Relaxed surfaces of ScCrO4Cl (C2/m)

Miller indices refer to the conventional cell with roughly a = 9.5 Å, b = 6.7 Å, c = 6.3 Å, beta = 106.0°. A slab's termination, or an adsorbate's site, needn't be the most stable one. Unless it was free, the lattice is the bulk crystal's, which may come from another functional.

A (001) slab with CO added as an adsorbate (1 C, 4 Cl, 4 Cr, 17 O and 4 Sc atoms), relaxed in r2SCAN with the first 21 atoms held:
30
Lattice="5.8529 0 0 -1.9371 5.523 0 0 0 27.5667" pbc="T T F"
O 4.276 1.118 6.273
Cr 4.071 1.263 7.807
Cl -0.8 4.717 7.883
O 2.743 2.205 8.074
O -0.358 1.842 8.545
O 2.06 5.251 8.545
Sc 1.119 3.356 8.946
Sc 5.729 0.088 10.012
O 1.36 1.601 10.413
O 2.855 3.71 10.413
O 4.027 1.294 10.786
Cl -0.076 4.204 10.931
Cr 2.744 2.204 11.147
O 5.738 0.082 12.333
O 2.578 2.322 12.733
Cr 5.572 0.199 13.919
Cl 0.602 3.723 14.136
O 4.289 1.109 14.28
O 1.103 0.802 14.654
O 3.524 4.216 14.654
Sc 2.587 2.316 15.055
Sc -0.59 4.571 16.166
O 2.815 0.564 16.532
O 4.321 2.686 16.539
O 5.528 0.231 16.923
Cl 1.395 3.164 17.166
Cr 4.226 1.156 17.259
C -0.678 4.675 18.695
O 4.063 1.264 18.812
O -0.781 4.784 19.807

A (001) slab with H2O added as an adsorbate (4 Cl, 4 Cr, 2 H, 17 O and 4 Sc atoms), relaxed in r2SCAN with the first 21 atoms held:
31
Lattice="5.8529 0 0 -1.9371 5.523 0 0 0 27.5667" pbc="T T F"
O 4.276 1.118 6.273
Cr 4.071 1.263 7.807
Cl -0.8 4.717 7.883
O 2.743 2.205 8.074
O -0.358 1.842 8.545
O 2.06 5.251 8.545
Sc 1.119 3.356 8.946
Sc 5.729 0.088 10.012
O 1.36 1.601 10.413
O 2.855 3.71 10.413
O 4.027 1.294 10.786
Cl -0.076 4.204 10.931
Cr 2.744 2.204 11.147
O 5.738 0.082 12.333
O 2.578 2.322 12.733
Cr 5.572 0.199 13.919
Cl 0.602 3.723 14.136
O 4.289 1.109 14.28
O 1.103 0.802 14.654
O 3.524 4.216 14.654
Sc 2.587 2.316 15.055
Sc -0.588 4.581 16.2
O 4.335 2.668 16.476
O 2.806 0.58 16.565
O 5.51 0.238 16.916
Cl 1.427 3.18 17.175
Cr 4.225 1.18 17.25
O -0.748 4.492 18.494
O 4.128 1.38 18.811
H -1.644 4.722 18.767
H -0.535 3.643 18.898

A (001) slab (4 Cl, 4 Cr, 16 O and 4 Sc atoms), relaxed in HSE06+D4 with the first 21 atoms held:
28
Lattice="5.8529 0 0 -1.9371 5.523 0 0 0 27.5667" pbc="T T F"
O 4.276 1.118 6.273
Cr 4.071 1.263 7.807
Cl -0.8 4.717 7.883
O 2.743 2.205 8.074
O -0.358 1.842 8.545
O 2.06 5.251 8.545
Sc 1.119 3.356 8.946
Sc 5.729 0.088 10.012
O 1.36 1.601 10.413
O 2.855 3.71 10.413
O 4.027 1.294 10.786
Cl -0.076 4.204 10.931
Cr 2.744 2.204 11.147
O 5.738 0.082 12.333
O 2.578 2.322 12.733
Cr 5.572 0.199 13.919
Cl 0.602 3.723 14.136
O 4.289 1.109 14.28
O 1.103 0.802 14.654
O 3.524 4.216 14.654
Sc 2.587 2.316 15.055
Sc -0.594 4.571 16.106
O 2.826 0.567 16.507
O 4.316 2.669 16.507
O 5.555 0.211 16.972
Cr 4.242 1.142 17.232
Cl 1.318 3.215 17.162
O 4.041 1.285 18.748

A (001) slab with CO added as an adsorbate (1 C, 4 Cl, 4 Cr, 17 O and 4 Sc atoms), relaxed in HSE06+D4 with the first 21 atoms held:
30
Lattice="5.8529 0 0 -1.9371 5.523 0 0 0 27.5667" pbc="T T F"
O 4.276 1.118 6.273
Cr 4.071 1.263 7.807
Cl -0.8 4.717 7.883
O 2.743 2.205 8.074
O -0.358 1.842 8.545
O 2.06 5.251 8.545
Sc 1.119 3.356 8.946
Sc 5.729 0.088 10.012
O 1.36 1.601 10.413
O 2.855 3.71 10.413
O 4.027 1.294 10.786
Cl -0.076 4.204 10.931
Cr 2.744 2.204 11.147
O 5.738 0.082 12.333
O 2.578 2.322 12.733
Cr 5.572 0.199 13.919
Cl 0.602 3.723 14.136
O 4.289 1.109 14.28
O 1.103 0.802 14.654
O 3.524 4.216 14.654
Sc 2.587 2.316 15.055
Sc -0.595 4.571 16.141
O 2.814 0.569 16.516
O 4.309 2.68 16.516
O 5.509 0.245 16.91
Cl 1.381 3.169 17.144
Cr 4.219 1.159 17.23
C -0.688 4.654 18.68
O 4.053 1.275 18.764
O -0.776 4.731 19.791

A (001) slab with H2O added as an adsorbate (4 Cl, 4 Cr, 2 H, 17 O and 4 Sc atoms), relaxed in HSE06+D4 with the first 21 atoms held:
31
Lattice="5.8529 0 0 -1.9371 5.523 0 0 0 27.5667" pbc="T T F"
O 4.276 1.118 6.273
Cr 4.071 1.263 7.807
Cl -0.8 4.717 7.883
O 2.743 2.205 8.074
O -0.358 1.842 8.545
O 2.06 5.251 8.545
Sc 1.119 3.356 8.946
Sc 5.729 0.088 10.012
O 1.36 1.601 10.413
O 2.855 3.71 10.413
O 4.027 1.294 10.786
Cl -0.076 4.204 10.931
Cr 2.744 2.204 11.147
O 5.738 0.082 12.333
O 2.578 2.322 12.733
Cr 5.572 0.199 13.919
Cl 0.602 3.723 14.136
O 4.289 1.109 14.28
O 1.103 0.802 14.654
O 3.524 4.216 14.654
Sc 2.587 2.316 15.055
Sc -0.587 4.581 16.179
O 2.816 0.581 16.544
O 4.331 2.66 16.464
O 5.496 0.247 16.899
Cl 1.421 3.179 17.15
Cr 4.223 1.178 17.223
O -0.743 4.505 18.464
H -1.626 4.764 18.745
O 4.119 1.368 18.765
H -0.547 3.659 18.876
